Relaxed structures from a DFT study of Co substituting for Si at the coincidence interface of Si-terminated CoSi2(111) with N-terminated WC-type TaN(0001)

They can include metastable forms and reference structures, such as a clean host or a free molecule. Learned potentials proposed many of the starting structures, and made any amorphous part.

A periodic cell (Co36N48Si69Ta36, net moment 1.4 μB), relaxed in r2SCAN with the first 45 atoms held:
189
Lattice="9.3964 3.255 0 -7.5171 6.51 0 -0.7754 0.2275 25.0582" pbc="T T T"
Ta 1.243 6.477 20.294
Ta -1.62 7.061 20.345
Ta -4.402 7.584 20.32
Ta 0.317 9.251 20.282
Ta 0.34 1.654 20.4
Ta -2.516 2.176 20.389
Ta 5.021 3.206 20.403
Ta 2.19 3.766 20.399
Ta -0.641 4.386 20.411
Ta -3.502 4.877 20.402
Ta -6.312 5.417 20.385
Ta 4.037 5.917 20.4
N -1.221 1.073 21.616
N 5.325 4.849 21.649
N 1.466 8.096 21.562
N -2.223 3.815 21.657
N -5.101 4.271 21.656
N -0.349 6.086 21.668
N -5.903 7.038 21.727
N -1.121 8.677 21.718
N 3.455 2.626 21.77
N 0.604 3.313 21.799
N 2.375 5.402 21.755
N -3.159 6.54 21.75
Si 0.085 7.573 22.545
Si -4.241 7.507 22.83
Si 1.646 4.193 22.98
Si -0.588 0.895 23.198
Si -2.207 4.074 23.346
Si 5.314 4.475 23.313
Si 3.679 7.435 23.266
Co -2.213 6.383 23.612
Co -6.064 6.495 23.664
Co 6.92 2.899 23.793
Co 3.489 3.047 23.754
Co 1.75 6.306 23.801
Co -0.223 3.015 23.899
Co -4.011 3.235 24.411
Si -0.274 5.268 24.539
Si -4.089 5.486 24.519
Si 1.522 8.485 24.531
Si -2.158 1.924 24.7
Si 1.625 2.029 24.684
Si 3.479 5.184 24.723
Si -2.314 8.387 24.719
Si -1.379 6.029 0.986
Si 2.346 6.049 1.033
Si -5.209 6.068 0.993
Si 0.414 9.256 1.047
Si 0.475 2.783 1.108
Si 4.209 2.792 1.093
Si 6.074 5.932 1.457
Co -3.288 4.918 1.697
Co 0.464 4.965 1.786
Co 2.327 8.224 1.765
Co -1.398 1.641 1.898
Co 2.354 1.677 1.866
Co 4.166 4.921 1.933
Co -1.454 8.166 1.869
Si -1.386 3.865 2.63
Si -3.313 7.072 2.618
Si 0.463 7.123 2.589
Si 4.181 7.152 2.618
Si 0.489 0.597 2.652
Si 2.295 3.844 2.663
Si 6.084 3.795 2.701
Si -3.292 4.93 4.085
Si 0.461 4.938 4.12
Si 2.353 8.221 4.112
Si -1.423 1.654 4.195
Si 2.329 1.692 4.168
Si 4.191 4.936 4.212
Si -1.429 8.2 4.168
Co -1.413 3.823 4.917
Co -3.321 7.1 4.899
Co 0.487 7.127 4.867
Co 4.232 7.137 4.896
Co 0.469 0.608 4.964
Co 2.308 3.848 4.969
Co 6.07 3.86 4.985
Si -1.4 6.031 5.538
Si -3.309 2.774 5.731
Si 4.197 2.769 5.724
Si -5.19 6.028 5.742
Si 2.349 6.046 5.674
Si 0.459 9.289 5.686
Si 0.465 2.752 5.776
Si -1.386 3.785 7.19
Si 2.345 3.851 7.238
Si 4.196 7.105 7.168
Si -3.328 7.181 7.163
Si 0.535 7.19 7.162
Si 0.478 0.61 7.269
Si 6.078 3.88 7.263
Co -1.366 6.087 7.772
Co 2.379 6.067 7.992
Co 0.457 9.315 7.991
Co -3.347 2.793 8.127
Co 4.185 2.777 8.095
Co -5.176 5.981 8.081
Co 0.484 2.769 8.203
Si -3.202 5.018 8.298
Si 0.466 5.016 8.483
Si -1.418 8.172 8.718
Si -1.446 1.679 8.839
Si 2.408 1.576 8.902
Si 4.147 4.932 8.858
Si 2.325 8.216 8.936
Si -1.591 5.916 10.027
Si 2.18 5.849 10.236
Si 0.351 9.248 10.198
Si 4.335 2.824 10.335
Co -3.59 4.803 10.379
Si 5.933 5.782 10.376
Si 0.696 2.138 10.459
Co 0.141 4.346 10.549
Co -5.638 6.428 10.652
Co -1.474 1.575 11.148
Co -1.386 8.043 11.053
Co 1.771 7.844 11.229
Co 4.036 4.996 11.393
Co 2.777 2.035 11.611
Si -1.883 3.867 11.583
Si -3.39 6.682 11.579
Si 4.027 7.437 11.578
Si 0.103 6.323 11.664
Si 6.132 3.686 12.027
Si 1.661 3.98 12.137
Si -7.464 6.579 12.279
N -1.216 1.049 13.137
N 5.285 4.769 13.129
N -1.275 8.755 13.104
N 2.425 5.25 13.189
N -6.068 7.033 13.224
N 1.578 8.234 13.184
N 3.341 2.673 13.305
N -2.175 3.823 13.266
N -5.063 4.31 13.269
N -0.317 5.985 13.287
N -3.154 6.462 13.264
N 0.633 3.288 13.376
Ta -2.523 2.159 14.507
Ta 4.945 3.215 14.544
Ta -3.477 4.852 14.536
Ta 4.055 5.901 14.496
Ta 1.26 6.53 14.515
Ta -1.593 7.074 14.511
Ta -4.444 7.564 14.52
Ta 0.27 9.214 14.53
Ta 0.283 1.664 14.586
Ta -0.642 4.358 14.582
Ta -6.271 5.398 14.574
Ta 2.183 3.773 14.679
N -1.285 1.091 16.02
N -2.218 3.784 16.017
N -5.032 4.306 16.014
N 5.301 4.869 16.008
N 2.5 5.427 16.035
N -0.327 5.978 16.008
N -3.158 6.496 16.002
N -5.985 7.05 16.04
N 1.546 8.132 16.008
N -1.281 8.675 16.006
N 3.428 2.68 16.057
N 0.596 3.257 16.086
Ta 1.233 6.504 17.434
Ta -1.592 7.045 17.434
Ta 0.291 9.222 17.43
Ta 0.287 1.626 17.48
Ta -2.531 2.169 17.458
Ta 4.995 3.247 17.462
Ta 2.174 3.789 17.5
Ta -0.658 4.34 17.479
Ta -3.471 4.868 17.46
Ta -6.284 5.412 17.456
Ta 4.057 5.955 17.461
Ta -4.408 7.577 17.452
N 1.548 8.131 18.846
N -1.263 1.103 18.884
N 3.44 2.702 18.905
N 0.606 3.267 18.927
N -2.219 3.805 18.92
N -5.045 4.324 18.91
N 5.31 4.864 18.913
N 2.492 5.406 18.892
N -0.344 5.974 18.872
N -3.159 6.491 18.882
N -5.98 7.04 18.898
N -1.27 8.672 18.867

A periodic cell (Co35N48Si70Ta36), relaxed in r2SCAN with the first 45 atoms held:
189
Lattice="9.3964 3.255 0 -7.5171 6.51 0 -0.7754 0.2275 25.0582" pbc="T T T"
Ta 1.243 6.477 20.294
Ta -1.62 7.061 20.345
Ta -4.402 7.584 20.32
Ta 0.317 9.251 20.282
Ta 0.34 1.654 20.4
Ta -2.516 2.176 20.389
Ta 5.021 3.206 20.403
Ta 2.19 3.766 20.399
Ta -0.641 4.386 20.411
Ta -3.502 4.877 20.402
Ta -6.312 5.417 20.385
Ta 4.037 5.917 20.4
N -1.221 1.073 21.616
N 5.325 4.849 21.649
N 1.466 8.096 21.562
N -2.223 3.815 21.657
N -5.101 4.271 21.656
N -0.349 6.086 21.668
N -5.903 7.038 21.727
N -1.121 8.677 21.718
N 3.455 2.626 21.77
N 0.604 3.313 21.799
N 2.375 5.402 21.755
N -3.159 6.54 21.75
Si 0.085 7.573 22.545
Si -4.241 7.507 22.83
Si 1.646 4.193 22.98
Si -0.588 0.895 23.198
Si -2.207 4.074 23.346
Si 5.314 4.475 23.313
Si 3.679 7.435 23.266
Co -2.213 6.383 23.612
Co -6.064 6.495 23.664
Co 6.92 2.899 23.793
Co 3.489 3.047 23.754
Co 1.75 6.306 23.801
Co -0.223 3.015 23.899
Co -4.011 3.235 24.411
Si -0.274 5.268 24.539
Si -4.089 5.486 24.519
Si 1.522 8.485 24.531
Si -2.158 1.924 24.7
Si 1.625 2.029 24.684
Si 3.479 5.184 24.723
Si -2.314 8.387 24.719
Si -5.204 6.045 0.988
Si -1.375 6.008 0.976
Si 2.352 6.03 1.029
Si 0.418 9.235 1.042
Si 0.481 2.756 1.105
Si 4.212 2.771 1.088
Si 6.094 5.897 1.45
Co -3.277 4.882 1.683
Co 0.468 4.94 1.771
Co 2.333 8.203 1.761
Co -1.381 1.609 1.9
Co 2.359 1.648 1.858
Co 4.177 4.898 1.917
Co -1.455 8.139 1.859
Si -1.371 3.832 2.621
Si 2.304 3.817 2.635
Si -3.309 7.03 2.603
Si 0.465 7.097 2.565
Si 4.191 7.122 2.601
Si 0.5 0.565 2.662
Si 6.094 3.761 2.682
Si -3.268 4.863 4.066
Si 0.477 4.897 4.096
Si 2.364 8.177 4.103
Si -1.402 1.6 4.191
Si 2.342 1.633 4.15
Si 4.21 4.881 4.188
Si -1.437 8.136 4.15
Co 0.488 7.081 4.833
Co -1.373 3.771 4.914
Co 2.326 3.794 4.925
Co -3.326 7.015 4.88
Co 4.248 7.078 4.875
Co 0.49 0.558 4.989
Co 6.083 3.794 4.954
Si -1.39 5.975 5.544
Si 2.349 5.996 5.61
Si 4.212 2.687 5.673
Si -5.188 5.947 5.74
Si 6.117 5.967 5.679
Si 0.464 9.23 5.663
Si 0.497 2.7 5.772
Si -3.31 7.035 7.126
Si 4.216 7.005 7.14
Si 0.485 7.116 7.111
Si -1.337 3.703 7.192
Si 2.374 3.798 7.163
Si 6.097 3.779 7.227
Si 0.476 0.548 7.284
Co -1.375 5.993 7.797
Co 2.338 5.996 7.898
Co 4.209 2.621 8.005
Co -3.279 2.703 8.025
Co 0.463 9.249 7.968
Co 0.601 2.717 8.236
Co -5.208 5.835 8.157
Si -3.189 4.891 8.33
Si 0.448 4.942 8.521
Si 4.194 4.846 8.596
Si -1.39 8.086 8.707
Si 2.418 1.409 8.759
Si 2.217 8.068 8.81
Si -1.394 1.636 8.879
Si -1.558 5.784 10.056
Si 1.984 3.22 10.158
Si 2.13 5.848 10.175
Si 0.333 9.245 10.191
Si 4.306 2.423 10.33
Si 5.912 5.681 10.302
Co -3.623 4.731 10.415
Si -5.561 5.907 10.426
Co 0.173 4.326 10.654
Co 3.914 4.608 10.788
Co -1.321 7.929 11.042
Co -1.579 1.476 11.219
Co 1.845 7.856 11.168
Co 2.372 1.365 11.519
Si -1.88 3.744 11.589
Si -3.282 6.647 11.574
Si 4.047 6.978 11.606
Si 0.158 6.296 11.686
Si 5.9 3.703 11.97
Si -7.503 6.575 12.284
Si 1.991 3.863 12.357
N -6.058 7.094 13.143
N -1.298 8.786 13.087
N -1.193 1.089 13.151
N 3.245 2.775 13.23
N -5.058 4.256 13.237
N 5.321 4.795 13.248
N 1.584 8.244 13.156
N -2.172 3.83 13.279
N 2.425 5.31 13.31
N -0.301 5.998 13.303
N -3.153 6.488 13.264
N 0.655 3.325 13.383
Ta -2.521 2.165 14.519
Ta 4.933 3.22 14.546
Ta -3.481 4.869 14.525
Ta -6.257 5.412 14.538
Ta 4.053 5.916 14.538
Ta 1.259 6.55 14.54
Ta -1.595 7.092 14.507
Ta -4.446 7.599 14.51
Ta 0.271 9.23 14.513
Ta 0.294 1.681 14.583
Ta -0.642 4.371 14.582
Ta 2.159 3.798 14.767
N -1.281 1.097 16.019
N -2.222 3.795 16.02
N -5.034 4.321 16.012
N 5.304 4.868 16.027
N -0.33 5.99 16.015
N -3.161 6.51 15.991
N -5.976 7.06 16.023
N 1.552 8.153 16.004
N -1.283 8.687 16.001
N 3.427 2.684 16.077
N 0.582 3.263 16.109
N 2.497 5.447 16.081
Ta -6.283 5.423 17.448
Ta 1.231 6.519 17.445
Ta -1.594 7.053 17.433
Ta 0.292 9.231 17.425
Ta 0.286 1.63 17.483
Ta -2.53 2.176 17.463
Ta 4.996 3.252 17.468
Ta 2.173 3.796 17.527
Ta -0.662 4.349 17.485
Ta -3.473 4.877 17.456
Ta 4.059 5.965 17.477
Ta -4.408 7.582 17.451
N 1.55 8.139 18.846
N -1.263 1.105 18.885
N 3.442 2.703 18.91
N 0.601 3.268 18.933
N -2.22 3.81 18.921
N -5.045 4.331 18.911
N 5.311 4.867 18.917
N 2.493 5.414 18.902
N -0.346 5.98 18.874
N -3.159 6.495 18.881
N -5.98 7.044 18.897
N -1.269 8.675 18.867

A slab (Co36N48Si69Ta36), relaxed in r2SCAN with the first 45 atoms held:
189
Lattice="9.3964 3.255 0 -7.5171 6.51 0 0 0 36.38" pbc="T T F"
Ta 7.834 2.741 13.385
Ta 1.243 6.477 13.397
Ta -1.62 7.061 13.447
Ta -4.402 7.584 13.423
Ta 0.34 1.654 13.502
Ta 5.021 3.206 13.506
Ta 2.19 3.766 13.502
Ta -0.641 4.386 13.514
Ta -3.502 4.877 13.504
Ta 6.88 5.431 13.491
Ta 4.037 5.917 13.502
Ta 3.084 8.672 13.487
N -1.221 1.073 14.719
N 1.466 8.096 14.665
N -2.223 3.815 14.759
N 5.325 4.849 14.752
N -0.349 6.086 14.77
N -5.903 7.038 14.83
N 4.295 7.526 14.759
N -1.121 8.677 14.821
N 3.455 2.626 14.873
N 0.604 3.313 14.901
N 2.375 5.402 14.858
N -3.159 6.54 14.853
Si 0.085 7.573 15.648
Si -4.241 7.507 15.932
Si 1.646 4.193 16.083
Si -0.588 0.895 16.301
Si -2.207 4.074 16.448
Si 5.314 4.475 16.415
Si 3.679 7.435 16.369
Co -2.213 6.383 16.715
Co -6.064 6.495 16.767
Co 6.92 2.899 16.895
Co 3.489 3.047 16.857
Co 1.75 6.306 16.904
Co -0.223 3.015 17.001
Co 5.385 6.49 17.513
Si -0.274 5.268 17.642
Si -4.089 5.486 17.621
Si 1.522 8.485 17.634
Si -2.158 1.924 17.802
Si 5.203 1.877 17.822
Si 1.625 2.029 17.787
Si 3.479 5.184 17.825
N 1.542 0.548 6.513
N 6.242 2.172 6.504
N 3.427 2.716 6.516
N 0.609 3.262 6.521
N -2.211 3.803 6.524
N 8.124 4.349 6.513
N 5.307 4.887 6.523
N 2.491 5.427 6.514
N -0.333 5.97 6.507
N -3.156 6.51 6.512
N 4.364 7.598 6.519
N 1.545 8.142 6.5
Ta 3.112 1.078 7.578
Ta 0.295 1.626 7.587
Ta 7.812 2.709 7.565
Ta 4.995 3.249 7.584
Ta 2.177 3.793 7.588
Ta -0.644 4.336 7.591
Ta -3.465 4.875 7.592
Ta 6.875 5.423 7.594
Ta 4.058 5.961 7.593
Ta 1.237 6.503 7.567
Ta -1.587 7.045 7.571
Ta 3.113 8.675 7.578
N 1.546 0.539 9.144
N 6.243 2.166 9.133
N 3.429 2.708 9.148
N 8.127 4.347 9.145
N 2.493 5.414 9.145
N -0.334 5.957 9.137
N -3.154 6.5 9.143
N 1.551 8.132 9.128
N 0.609 3.253 9.155
N -2.212 3.794 9.157
N 5.308 4.878 9.156
N 4.368 7.585 9.152
Ta 7.815 2.714 10.536
Ta 1.236 6.502 10.54
Ta -1.587 7.046 10.549
Ta 3.113 1.078 10.553
Ta 0.297 1.63 10.57
Ta 4.996 3.251 10.568
Ta 2.177 3.79 10.571
Ta -0.647 4.337 10.576
Ta -3.468 4.873 10.576
Ta 6.873 5.427 10.578
Ta 4.056 5.958 10.578
Ta 3.114 8.674 10.558
N 1.54 0.534 12.001
N -1.255 1.105 11.991
N 6.249 2.165 11.976
N 3.439 2.707 12.006
N 0.612 3.267 12.024
N -2.214 3.808 12.03
N 5.311 4.867 12.024
N 2.49 5.401 11.996
N -0.342 5.971 11.979
N -3.158 6.495 11.992
N 4.35 7.582 12.02
N 1.55 8.13 11.952
Si -2.169 6.255 19.149
Si 3.431 3.012 19.25
Si 7.146 2.969 19.212
Si -5.998 6.287 19.152
Si 1.56 6.272 19.194
Si -0.305 3.006 19.265
Si 5.287 6.15 19.616
Co -4.084 5.135 19.868
Co 1.536 8.439 19.935
Co 1.576 1.891 20.027
Co 5.278 1.874 20.042
Co -0.328 5.19 19.951
Co 3.384 5.14 20.091
Co 7.217 5.126 20.061
Si -0.295 0.812 20.802
Si -2.174 4.094 20.788
Si 1.506 4.064 20.785
Si -4.097 7.285 20.797
Si -0.329 7.337 20.785
Si 3.389 7.362 20.789
Si 5.306 4.011 20.857
Si 1.552 1.89 22.327
Si 5.311 1.881 22.346
Si -4.086 5.146 22.266
Si -0.329 5.169 22.288
Si 1.547 8.419 22.288
Si 3.424 5.145 22.369
Si 7.185 5.139 22.363
Co -0.329 0.807 23.103
Co -2.205 4.074 23.076
Co 1.535 4.065 23.058
Co 5.301 4.054 23.135
Co -4.09 7.299 23.088
Co -0.313 7.326 23.092
Co 3.427 7.333 23.079
Si -2.202 6.238 23.841
Si 5.311 6.245 23.846
Si -0.34 2.978 23.855
Si 3.419 2.963 23.858
Si 7.191 2.976 23.869
Si -5.971 6.231 23.85
Si 1.553 6.241 23.852
Si 1.546 4.06 25.288
Si -0.343 0.81 25.398
Si 5.311 4.043 25.415
Si -2.189 4.074 25.381
Si -4.106 7.324 25.389
Si -0.313 7.325 25.39
Si 3.431 7.296 25.383
Co -2.228 6.271 26.149
Co -0.278 3.001 26.182
Co 3.374 3.002 26.185
Co 7.192 2.972 26.185
Co -5.987 6.19 26.155
Co 1.55 6.17 26.181
Co 5.356 6.234 26.155
Si 1.548 1.797 26.87
Si -2.182 1.895 26.948
Si 5.29 1.91 26.949
Si -4.084 5.145 26.901
Si -0.405 5.191 26.865
Si 3.51 5.189 26.865
Si 1.546 8.372 26.95
Co 1.548 4.058 27.703
Si -0.387 2.935 28.488
Si 3.489 2.943 28.49
Si 7.19 2.973 28.479
Si -2.184 6.223 28.463
Si 5.294 6.211 28.468
Si -5.975 6.251 28.468
Si 1.546 6.297 28.486
Co 1.553 1.935 29.137
Co -0.29 5.116 29.135
Co 3.386 5.124 29.132
Co -4.087 5.145 29.182
Co 5.314 1.884 29.27
Co 7.182 5.141 29.27
Co 1.551 8.402 29.272
Si -2.237 4.087 29.82
Si -4.095 7.276 29.821
Si 3.467 7.326 29.818
Si -0.314 0.788 29.868
Si 5.311 4.08 29.865
Si -0.352 7.305 29.868

A slab (Co36N48Si69Ta36), relaxed in r2SCAN with the first 45 atoms held:
189
Lattice="9.3964 3.255 0 -7.5171 6.51 0 0 0 36.38" pbc="T T F"
Ta 7.834 2.741 13.385
Ta 1.243 6.477 13.397
Ta -1.62 7.061 13.447
Ta -4.402 7.584 13.423
Ta 0.34 1.654 13.502
Ta 5.021 3.206 13.506
Ta 2.19 3.766 13.502
Ta -0.641 4.386 13.514
Ta -3.502 4.877 13.504
Ta 6.88 5.431 13.491
Ta 4.037 5.917 13.502
Ta 3.084 8.672 13.487
N -1.221 1.073 14.719
N 1.466 8.096 14.665
N -2.223 3.815 14.759
N 5.325 4.849 14.752
N -0.349 6.086 14.77
N -5.903 7.038 14.83
N 4.295 7.526 14.759
N -1.121 8.677 14.821
N 3.455 2.626 14.873
N 0.604 3.313 14.901
N 2.375 5.402 14.858
N -3.159 6.54 14.853
Si 0.085 7.573 15.648
Si -4.241 7.507 15.932
Si 1.646 4.193 16.083
Si -0.588 0.895 16.301
Si -2.207 4.074 16.448
Si 5.314 4.475 16.415
Si 3.679 7.435 16.369
Co -2.213 6.383 16.715
Co -6.064 6.495 16.767
Co 6.92 2.899 16.895
Co 3.489 3.047 16.857
Co 1.75 6.306 16.904
Co -0.223 3.015 17.001
Co 5.385 6.49 17.513
Si -0.274 5.268 17.642
Si -4.089 5.486 17.621
Si 1.522 8.485 17.634
Si -2.158 1.924 17.802
Si 5.203 1.877 17.822
Si 1.625 2.029 17.787
Si 3.479 5.184 17.825
N 1.542 0.548 6.513
N 6.242 2.172 6.504
N 3.427 2.716 6.516
N 0.609 3.262 6.521
N -2.211 3.803 6.524
N 8.124 4.349 6.513
N 5.307 4.886 6.523
N 2.492 5.427 6.514
N -0.333 5.969 6.507
N -3.156 6.51 6.512
N 4.364 7.598 6.52
N 1.545 8.142 6.5
Ta 3.112 1.078 7.578
Ta 0.295 1.626 7.587
Ta 7.812 2.709 7.565
Ta 4.995 3.249 7.584
Ta 2.177 3.792 7.588
Ta -0.644 4.336 7.591
Ta -3.465 4.875 7.592
Ta 6.874 5.423 7.594
Ta 4.058 5.961 7.593
Ta 1.237 6.503 7.567
Ta -1.587 7.045 7.571
Ta 3.113 8.674 7.578
N 1.546 0.539 9.144
N 6.243 2.166 9.133
N 3.429 2.708 9.148
N 8.127 4.347 9.144
N 2.493 5.413 9.145
N -0.334 5.957 9.137
N -3.154 6.499 9.143
N 1.551 8.132 9.128
N 0.609 3.253 9.154
N -2.212 3.794 9.157
N 5.308 4.878 9.156
N 4.368 7.585 9.152
Ta 7.815 2.714 10.536
Ta 1.236 6.502 10.54
Ta -1.587 7.046 10.549
Ta 3.113 1.078 10.553
Ta 0.297 1.63 10.57
Ta 4.996 3.251 10.568
Ta 2.177 3.79 10.571
Ta -0.647 4.336 10.576
Ta -3.468 4.873 10.576
Ta 6.873 5.427 10.578
Ta 4.056 5.958 10.578
Ta 3.114 8.673 10.558
N 1.54 0.534 12.001
N -1.255 1.105 11.991
N 6.249 2.165 11.976
N 3.439 2.707 12.006
N 0.612 3.267 12.024
N -2.214 3.808 12.03
N 5.311 4.867 12.024
N 2.49 5.401 11.996
N -0.342 5.971 11.979
N -3.158 6.495 11.992
N 4.35 7.582 12.02
N 1.55 8.13 11.952
Si -2.168 6.251 19.149
Si 3.427 3.01 19.249
Si 7.143 2.969 19.21
Si -5.999 6.286 19.153
Si 1.558 6.273 19.193
Si -0.306 3.005 19.268
Si 5.278 6.148 19.616
Co -4.082 5.13 19.866
Co 1.533 8.443 19.935
Co 1.573 1.89 20.03
Co 5.276 1.872 20.038
Co -0.325 5.188 19.953
Co 3.375 5.137 20.091
Co 7.21 5.125 20.058
Si -0.301 0.815 20.808
Si 5.297 4.008 20.85
Si -2.174 4.089 20.795
Si 1.504 4.059 20.808
Si -4.098 7.283 20.79
Si -0.33 7.337 20.779
Si 3.383 7.362 20.78
Si 1.549 1.884 22.329
Si 5.306 1.875 22.34
Si -4.083 5.138 22.261
Si -0.335 5.167 22.288
Si 1.541 8.428 22.286
Si 3.398 5.131 22.369
Si 7.179 5.137 22.36
Co -0.336 0.823 23.115
Co 1.506 4.047 23.094
Co 5.288 4.049 23.122
Co -2.196 4.064 23.088
Co -4.093 7.29 23.078
Co -0.315 7.323 23.081
Co 3.418 7.33 23.063
Si 7.182 2.973 23.848
Si -5.978 6.23 23.836
Si -2.202 6.234 23.835
Si 1.546 6.239 23.849
Si 5.302 6.239 23.816
Si -0.352 2.971 23.939
Si 3.413 2.951 23.857
Si 1.542 4.046 25.307
Si -0.348 0.815 25.407
Si 5.303 4.046 25.408
Si -2.186 4.076 25.388
Si -4.115 7.323 25.386
Si -0.318 7.304 25.389
Si 3.408 7.299 25.369
Co 7.181 2.957 26.149
Co -5.991 6.194 26.13
Co -2.233 6.263 26.136
Co 5.333 6.255 26.105
Co 3.388 2.979 26.182
Co 1.541 6.174 26.173
Co -0.308 2.987 26.308
Si 1.526 1.801 26.914
Si 5.298 1.899 26.944
Si 7.175 5.133 26.88
Si -4.099 5.156 26.91
Si -0.419 5.171 26.919
Si 3.527 5.195 26.884
Si 1.535 8.366 26.936
Co 1.627 4.095 27.632
Si 7.208 2.993 28.447
Si -6.023 6.253 28.449
Si 5.352 6.274 28.426
Si 3.5 2.947 28.508
Si -2.211 6.236 28.456
Si 1.547 6.252 28.511
Co -2.036 2.013 29.118
Co 1.415 2.011 29.142
Co -0.304 4.954 29.148
Co 5.344 1.891 29.246
Co 3.476 5.136 29.157
Co -4.134 5.208 29.2
Co 1.518 8.357 29.243
Si -2.286 4.148 29.842
Si 5.452 4.15 29.808
Si 3.447 7.314 29.832
Si -4.204 7.381 29.834
Si -0.31 0.733 29.861
Si -0.34 7.155 29.86
Si 1.633 4.101 30.039

A slab (Co36N48Si69Ta36), relaxed in r2SCAN with the first 45 atoms held:
189
Lattice="9.3964 3.255 0 -7.5171 6.51 0 0 0 36.38" pbc="T T F"
Ta 7.834 2.741 13.385
Ta 1.243 6.477 13.397
Ta -1.62 7.061 13.447
Ta -4.402 7.584 13.423
Ta 0.34 1.654 13.502
Ta 5.021 3.206 13.506
Ta 2.19 3.766 13.502
Ta -0.641 4.386 13.514
Ta -3.502 4.877 13.504
Ta 6.88 5.431 13.491
Ta 4.037 5.917 13.502
Ta 3.084 8.672 13.487
N -1.221 1.073 14.719
N 1.466 8.096 14.665
N -2.223 3.815 14.759
N 5.325 4.849 14.752
N -0.349 6.086 14.77
N -5.903 7.038 14.83
N 4.295 7.526 14.759
N -1.121 8.677 14.821
N 3.455 2.626 14.873
N 0.604 3.313 14.901
N 2.375 5.402 14.858
N -3.159 6.54 14.853
Si 0.085 7.573 15.648
Si -4.241 7.507 15.932
Si 1.646 4.193 16.083
Si -0.588 0.895 16.301
Si -2.207 4.074 16.448
Si 5.314 4.475 16.415
Si 3.679 7.435 16.369
Co -2.213 6.383 16.715
Co -6.064 6.495 16.767
Co 6.92 2.899 16.895
Co 3.489 3.047 16.857
Co 1.75 6.306 16.904
Co -0.223 3.015 17.001
Co 5.385 6.49 17.513
Si -0.274 5.268 17.642
Si -4.089 5.486 17.621
Si 1.522 8.485 17.634
Si -2.158 1.924 17.802
Si 5.203 1.877 17.822
Si 1.625 2.029 17.787
Si 3.479 5.184 17.825
N 1.542 0.548 6.513
N 6.242 2.172 6.504
N 3.427 2.716 6.516
N 0.609 3.262 6.521
N -2.211 3.803 6.524
N 8.124 4.349 6.513
N 5.307 4.887 6.523
N 2.492 5.427 6.514
N -0.333 5.969 6.507
N -3.156 6.51 6.512
N 4.364 7.598 6.52
N 1.545 8.142 6.5
Ta 3.112 1.078 7.578
Ta 0.295 1.626 7.587
Ta 7.812 2.709 7.565
Ta 4.995 3.249 7.584
Ta 2.177 3.792 7.588
Ta -0.644 4.336 7.591
Ta -3.465 4.875 7.593
Ta 6.874 5.423 7.594
Ta 4.058 5.961 7.593
Ta 1.237 6.503 7.567
Ta -1.587 7.045 7.571
Ta 3.113 8.674 7.578
N 1.546 0.539 9.144
N 6.243 2.166 9.133
N 3.429 2.708 9.148
N 8.127 4.347 9.145
N 2.493 5.413 9.145
N -0.334 5.957 9.137
N -3.154 6.499 9.143
N 1.551 8.132 9.128
N 0.609 3.253 9.155
N -2.212 3.794 9.158
N 5.308 4.878 9.156
N 4.368 7.585 9.152
Ta 7.815 2.714 10.536
Ta 1.236 6.502 10.54
Ta -1.587 7.046 10.549
Ta 3.113 1.078 10.553
Ta 0.297 1.63 10.57
Ta 4.996 3.251 10.568
Ta 2.177 3.79 10.571
Ta -0.647 4.336 10.576
Ta -3.468 4.873 10.576
Ta 6.873 5.427 10.578
Ta 4.056 5.958 10.578
Ta 3.114 8.674 10.558
N 1.54 0.534 12.001
N -1.255 1.105 11.991
N 6.249 2.165 11.976
N 3.439 2.707 12.006
N 0.612 3.267 12.024
N -2.214 3.808 12.03
N 5.311 4.867 12.024
N 2.49 5.401 11.996
N -0.342 5.971 11.979
N -3.158 6.495 11.992
N 4.35 7.582 12.02
N 1.55 8.13 11.952
Si -2.169 6.254 19.149
Si 7.146 2.969 19.209
Si -5.996 6.285 19.151
Si 1.557 6.264 19.192
Si -0.308 3.007 19.266
Si 3.429 3.013 19.251
Si 5.272 6.148 19.616
Co -4.082 5.134 19.866
Co 1.538 8.432 19.927
Co 1.573 1.895 20.022
Co 5.28 1.879 20.041
Co -0.331 5.186 19.955
Co 3.374 5.138 20.1
Co 7.204 5.129 20.059
Si -0.301 0.812 20.764
Si -2.179 4.089 20.795
Si 1.503 4.062 20.806
Si -4.098 7.289 20.783
Si -0.329 7.337 20.775
Si 3.387 7.361 20.793
Si 5.293 4.014 20.868
Si 1.554 1.898 22.32
Si 5.298 1.885 22.346
Si -4.077 5.146 22.26
Si -0.333 5.171 22.295
Si 1.541 8.415 22.273
Si 7.16 5.137 22.362
Si 3.409 5.16 22.385
Co -0.341 0.804 23.041
Co -2.207 4.064 23.092
Co 1.523 4.07 23.094
Co -4.09 7.296 23.069
Co -0.322 7.332 23.077
Co 3.429 7.362 23.089
Co 5.272 4.051 23.157
Si -2.204 6.233 23.835
Si 1.553 6.246 23.84
Si 5.294 6.247 23.843
Si -0.339 2.978 23.86
Si 3.388 2.955 23.882
Si 7.174 2.979 23.861
Si -5.971 6.254 23.856
Si -0.346 0.813 25.28
Si -2.15 4.026 25.407
Si 5.206 4.014 25.448
Si 1.536 4.094 25.384
Si -4.051 7.275 25.367
Si -0.335 7.329 25.377
Si 3.432 7.415 25.402
Co -2.174 6.201 26.135
Co 5.278 6.247 26.137
Co 1.568 6.258 26.13
Co -0.244 2.898 26.204
Co 3.289 2.88 26.226
Co 7.164 2.993 26.172
Co -5.99 6.381 26.2
Si 5.293 1.865 26.947
Si -0.299 5.141 26.928
Si 3.41 5.141 26.929
Si -4.084 5.163 26.914
Si 7.092 5.183 26.893
Si 1.54 8.341 26.898
Co -0.421 0.769 27.626
Si -2.176 6.234 28.435
Si 7.115 2.931 28.493
Si 3.488 3.013 28.488
Si -0.337 3.069 28.462
Si -5.892 6.191 28.458
Si 5.332 6.239 28.463
Si 1.568 6.271 28.454
Co 1.547 1.899 28.807
Co -2.147 1.876 29.178
Co -4.044 5.145 29.226
Co 3.451 5.173 29.228
Co 1.58 8.478 29.188
Co 5.306 1.879 29.272
Co -0.308 5.185 29.25
Si 1.573 4.042 29.748
Si -4.132 7.351 29.769
Si -2.184 4.047 29.878
Si 5.322 4.094 29.885
Si -0.275 7.343 29.903
Si 3.437 7.341 29.859
Si -0.233 0.874 29.966
